Relaxed surfaces of YMn2Si2 (I4/mmm)

Miller indices refer to the conventional cell with roughly a = 4.0 Å, c = 10.3 Å. A slab's termination, or an adsorbate's site, needn't be the most stable one. Unless it was free, the lattice is the bulk crystal's, which may come from another functional.

A (001) slab (4 Mn, 4 Si and 2 Y atoms), relaxed in RPBE with the first 5 atoms held:
10
Lattice="3.9192 0 0 0 3.9192 0 0 0 24.5122" pbc="T T F"
Y 0 0 6.662
Si 1.96 1.96 7.586
Mn 1.96 0 9.015
Mn 0 1.96 9.015
Si 0 0 10.382
Y 1.96 1.96 11.621
Si 0 0 12.89
Mn 1.96 0 14.227
Mn 0 1.96 14.227
Si 1.96 1.96 15.479

A (001) slab with H added as an adsorbate (1 H, 16 Mn, 16 Si and 8 Y atoms, net moment 0.6 μB), relaxed in RPBE with the first 20 atoms held:
41
Lattice="7.8384 0 0 0 7.8384 0 0 0 24.5122" pbc="T T F"
Y 0 0 6.662
Y 3.919 0 6.662
Y 0 3.919 6.662
Y 3.919 3.919 6.662
Si 1.96 1.96 7.586
Si 5.879 1.96 7.586
Si 1.96 5.879 7.586
Si 5.879 5.879 7.586
Mn 1.96 0 9.015
Mn 5.879 0 9.015
Mn 0 1.96 9.015
Mn 3.919 1.96 9.015
Mn 1.96 3.919 9.015
Mn 5.879 3.919 9.015
Mn 0 5.879 9.015
Mn 3.919 5.879 9.015
Si 0 0 10.382
Si 3.919 0 10.382
Si 0 3.919 10.382
Si 3.919 3.919 10.382
Y 1.96 1.96 11.617
Y 5.879 1.96 11.635
Y 1.96 5.879 11.635
Y 5.879 5.879 11.623
Si 0.001 0.001 12.892
Si 3.918 0.001 12.892
Si 0.001 3.918 12.892
Si 3.918 3.918 12.892
Mn 1.96 0.047 14.243
Mn 0.047 1.96 14.243
Mn 3.872 1.96 14.243
Mn 1.96 3.872 14.243
Mn 5.879 3.93 14.228
Mn 3.93 5.879 14.228
Mn 7.828 5.879 14.228
Mn 5.879 7.828 14.228
Si 5.879 1.96 15.451
Si 1.96 5.879 15.451
Si 5.879 5.879 15.493
Si 1.96 1.96 15.705
H 1.96 1.96 17.212

A (001) slab with H added as an adsorbate (1 H, 16 Mn, 16 Si and 8 Y atoms, net moment 0.3 μB), relaxed in RPBE with the first 20 atoms held:
41
Lattice="7.8384 0 0 0 7.8384 0 0 0 24.5122" pbc="T T F"
Si 1.96 1.96 6.539
Si 5.879 1.96 6.539
Si 1.96 5.879 6.539
Si 5.879 5.879 6.539
Mn 1.96 0 7.791
Mn 5.879 0 7.791
Mn 0 1.96 7.791
Mn 3.919 1.96 7.791
Mn 1.96 3.919 7.791
Mn 5.879 3.919 7.791
Mn 0 5.879 7.791
Mn 3.919 5.879 7.791
Si 0 0 9.133
Si 3.919 0 9.133
Si 0 3.919 9.133
Si 3.919 3.919 9.133
Y 1.96 1.96 10.382
Y 5.879 1.96 10.382
Y 1.96 5.879 10.382
Y 5.879 5.879 10.382
Si 0 3.923 11.632
Si 3.919 3.932 11.63
Si 0 7.835 11.632
Si 3.919 7.825 11.63
Mn 0 1.96 13.008
Mn 3.919 1.96 12.953
Mn 1.958 3.95 13.007
Mn 5.881 3.95 13.007
Mn 0 5.879 13.025
Mn 3.919 5.879 13.039
Mn 1.958 7.808 13.007
Mn 5.881 7.808 13.007
Si 1.998 1.96 14.359
Si 5.84 1.96 14.359
Si 1.918 5.879 14.5
Si 5.92 5.879 14.5
Y 3.919 3.929 15.334
Y 3.919 7.829 15.334
Y 0 0.149 15.477
Y 0 3.77 15.477
H -0.001 1.96 16.771

A (001) slab with H added as an adsorbate (1 H, 16 Mn, 16 Si and 8 Y atoms, net moment 0.3 μB), relaxed in RPBE with the first 20 atoms held:
41
Lattice="7.8384 0 0 0 7.8384 0 0 0 24.5122" pbc="T T F"
Y 0 0 6.662
Y 3.919 0 6.662
Y 0 3.919 6.662
Y 3.919 3.919 6.662
Si 1.96 1.96 7.586
Si 5.879 1.96 7.586
Si 1.96 5.879 7.586
Si 5.879 5.879 7.586
Mn 1.96 0 9.015
Mn 5.879 0 9.015
Mn 0 1.96 9.015
Mn 3.919 1.96 9.015
Mn 1.96 3.919 9.015
Mn 5.879 3.919 9.015
Mn 0 5.879 9.015
Mn 3.919 5.879 9.015
Si 0 0 10.382
Si 3.919 0 10.382
Si 0 3.919 10.382
Si 3.919 3.919 10.382
Y 1.962 1.962 11.608
Y 5.882 1.961 11.617
Y 1.961 5.882 11.617
Y 5.88 5.88 11.625
Si 0.008 0.008 12.868
Si 3.905 0.004 12.891
Si 0.004 3.905 12.891
Si 3.916 3.916 12.888
Mn 5.884 0.009 14.231
Mn 3.925 1.953 14.232
Mn 1.953 3.925 14.232
Mn 5.882 3.918 14.213
Mn 0.009 5.884 14.231
Mn 3.918 5.882 14.213
Mn 1.951 0.029 14.254
Mn 0.029 1.951 14.254
H 0.779 0.779 15.345
Si 5.892 1.981 15.478
Si 1.981 5.892 15.478
Si 5.87 5.87 15.465
Si 2.042 2.042 15.555

A (001) slab with S added as an adsorbate (16 Mn, 1 S, 16 Si and 8 Y atoms, net moment 0.1 μB), relaxed in RPBE with the first 20 atoms held:
41
Lattice="7.8384 0 0 0 7.8384 0 0 0 24.5122" pbc="T T F"
Si 1.96 1.96 6.539
Si 5.879 1.96 6.539
Si 1.96 5.879 6.539
Si 5.879 5.879 6.539
Mn 1.96 0 7.791
Mn 5.879 0 7.791
Mn 0 1.96 7.791
Mn 3.919 1.96 7.791
Mn 1.96 3.919 7.791
Mn 5.879 3.919 7.791
Mn 0 5.879 7.791
Mn 3.919 5.879 7.791
Si 0 0 9.133
Si 3.919 0 9.133
Si 0 3.919 9.133
Si 3.919 3.919 9.133
Y 1.96 1.96 10.382
Y 5.879 1.96 10.382
Y 1.96 5.879 10.382
Y 5.879 5.879 10.382
Si 3.926 3.926 11.627
Si 7.832 3.926 11.627
Si 3.926 7.832 11.627
Si 7.832 7.832 11.627
Mn 3.98 1.96 12.983
Mn 7.777 1.96 12.983
Mn 5.879 3.929 13.023
Mn 1.96 3.98 12.983
Mn 3.929 5.879 13.023
Mn 7.829 5.879 13.023
Mn 1.96 7.777 12.983
Mn 5.879 7.829 13.023
Si 1.96 1.96 14.148
Si 5.879 1.96 14.479
Si 1.96 5.879 14.479
Si 5.879 5.879 14.495
Y 0.047 0.047 15.388
Y 3.872 0.047 15.388
Y 0.047 3.872 15.388
Y 3.872 3.872 15.388
S 1.96 1.96 16.563

A (001) slab (16 Mn, 16 Si and 8 Y atoms, net moment 0.1 μB), relaxed in RPBE with the first 20 atoms held:
40
Lattice="7.8384 0 0 0 7.8384 0 0 0 24.5122" pbc="T T F"
Si 1.96 1.96 6.539
Si 5.879 1.96 6.539
Si 1.96 5.879 6.539
Si 5.879 5.879 6.539
Mn 1.96 0 7.791
Mn 5.879 0 7.791
Mn 0 1.96 7.791
Mn 3.919 1.96 7.791
Mn 1.96 3.919 7.791
Mn 5.879 3.919 7.791
Mn 0 5.879 7.791
Mn 3.919 5.879 7.791
Si 0 0 9.133
Si 3.919 0 9.133
Si 0 3.919 9.133
Si 3.919 3.919 9.133
Y 1.96 1.96 10.382
Y 5.879 1.96 10.382
Y 1.96 5.879 10.382
Y 5.879 5.879 10.382
Si 0 0 11.631
Si 3.919 0 11.631
Si 0 3.919 11.631
Si 3.919 3.919 11.631
Mn 1.96 0.002 13.01
Mn 0.002 1.96 13.01
Mn 3.917 1.96 13.01
Mn 1.96 3.917 13.01
Mn 5.879 3.922 13.013
Mn 3.922 5.879 13.013
Mn 7.835 5.879 13.013
Mn 5.879 7.835 13.013
Si 1.96 1.96 14.447
Si 5.879 1.96 14.444
Si 1.96 5.879 14.444
Si 5.879 5.879 14.447
Y 0.001 0.001 15.37
Y 3.918 0.001 15.37
Y 0.001 3.918 15.37
Y 3.918 3.918 15.37
